Relaxed structures: BaSnO3/SrZrO3 on PbHfO3(001)

Each layer is strained to the substrate's lattice, and an alloy is one ordered cell. In a superlattice, the layers' middles were held while the interfaces relaxed.

A superlattice of the two layers (Ba11O72Sn11Sr13Zr13), relaxed in r2SCAN:
120
Lattice="5.814 0 0 0 5.814 0 0 0 49.4728" pbc="T T T"
O 4.282 1.37 0.135
O 4.447 4.296 0.125
O 0.138 0.005 2.07
Ba 2.916 0 2.099
O 2.788 2.914 2.093
Ba 5.806 2.903 2.095
Sn 0.011 0 4.145
O 4.375 1.464 4.092
O 4.352 4.374 4.093
O 1.468 1.438 4.206
Sn 2.898 2.908 4.151
O 1.438 4.348 4.208
Ba 2.909 0 6.221
O 5.778 0.001 6.219
O 2.944 2.907 6.219
Ba 5.813 2.907 6.221
Sn 0 0 8.288
O 1.453 1.454 8.288
O 4.36 1.453 8.288
Sn 2.907 2.907 8.288
O 1.454 4.361 8.288
O 4.361 4.36 8.288
O 0 0 10.36
Ba 2.907 0 10.36
Ba 0 2.907 10.36
O 2.907 2.907 10.36
Sn 0 0 12.432
O 1.453 1.454 12.432
O 4.36 1.453 12.432
Sn 2.907 2.907 12.432
O 1.454 4.361 12.432
O 4.361 4.36 12.432
O 0 0 14.504
Ba 2.907 0 14.504
Ba 0 2.907 14.504
O 2.907 2.907 14.504
O 1.461 4.371 16.537
Sn 0.005 0 16.573
O 4.352 1.449 16.608
O 1.441 1.466 16.553
Sn 2.899 2.91 16.573
O 4.369 4.352 16.597
Ba 2.908 0.005 18.644
O 2.822 2.925 18.643
Ba 5.81 2.913 18.633
O 0.076 5.795 18.643
O 4.396 1.493 20.595
Sn 5.804 0.007 20.714
Sn 2.916 2.91 20.712
O 4.304 4.417 20.658
O 1.509 1.397 20.813
O 1.444 4.356 20.839
Sr 2.932 0.048 22.68
Ba 0.009 2.928 22.735
O 5.582 0.02 22.755
O 3.064 2.818 22.753
O 1.74 4.632 24.577
O 1.23 1.685 24.732
Zr 2.895 2.893 24.853
Zr 0.036 5.789 24.851
O 4.161 1.238 25.069
O 4.596 4.133 25.09
O 0.391 0.045 26.902
Sr 5.799 2.737 26.897
O 2.522 3.041 26.899
Sr 2.933 5.661 26.859
O 4.15 1.237 28.621
O 4.583 4.135 28.66
Zr 2.917 2.912 28.955
Zr 5.808 5.808 28.955
O 1.247 1.66 29.242
O 1.662 4.564 29.278
Sr 2.871 0.169 31
O 3.34 2.792 31.004
Sr 0.038 3.073 30.995
O 5.38 5.716 31.005
O 1.251 1.657 32.73
O 1.656 4.564 32.73
Zr 0 0 33.053
Zr 2.907 2.907 33.053
O 4.158 1.25 33.376
O 4.563 4.157 33.376
O 0.434 0.105 35.106
Sr 5.778 2.738 35.106
O 2.473 3.012 35.106
Sr 2.943 5.645 35.106
O 4.158 1.25 36.835
O 4.563 4.157 36.835
Zr 0 0 37.158
Zr 2.907 2.907 37.158
O 1.251 1.657 37.481
O 1.656 4.564 37.481
Sr 2.871 0.169 39.211
O 3.341 2.802 39.211
Sr 0.036 3.076 39.211
O 5.38 5.709 39.211
O 1.25 1.658 40.941
O 1.656 4.566 40.939
Zr 5.812 0.001 41.261
Zr 2.909 2.908 41.257
O 4.155 1.249 41.584
O 4.566 4.155 41.583
O 0.422 0.107 43.315
Sr 5.78 2.737 43.321
O 2.48 3.017 43.307
Sr 2.938 5.646 43.32
O 4.13 1.228 45.079
O 4.589 4.134 45.085
Zr 2.89 2.904 45.353
Zr 0.012 5.811 45.366
O 1.207 1.705 45.65
O 1.699 4.611 45.652
O 3.249 2.833 47.41
Sr 5.809 3.028 47.449
O 5.468 5.754 47.417
Sr 2.9 0.124 47.45
O 1.357 1.532 49.252
O 1.514 4.46 49.251
Sn 5.797 0.017 49.446
Zr 2.925 2.927 49.447
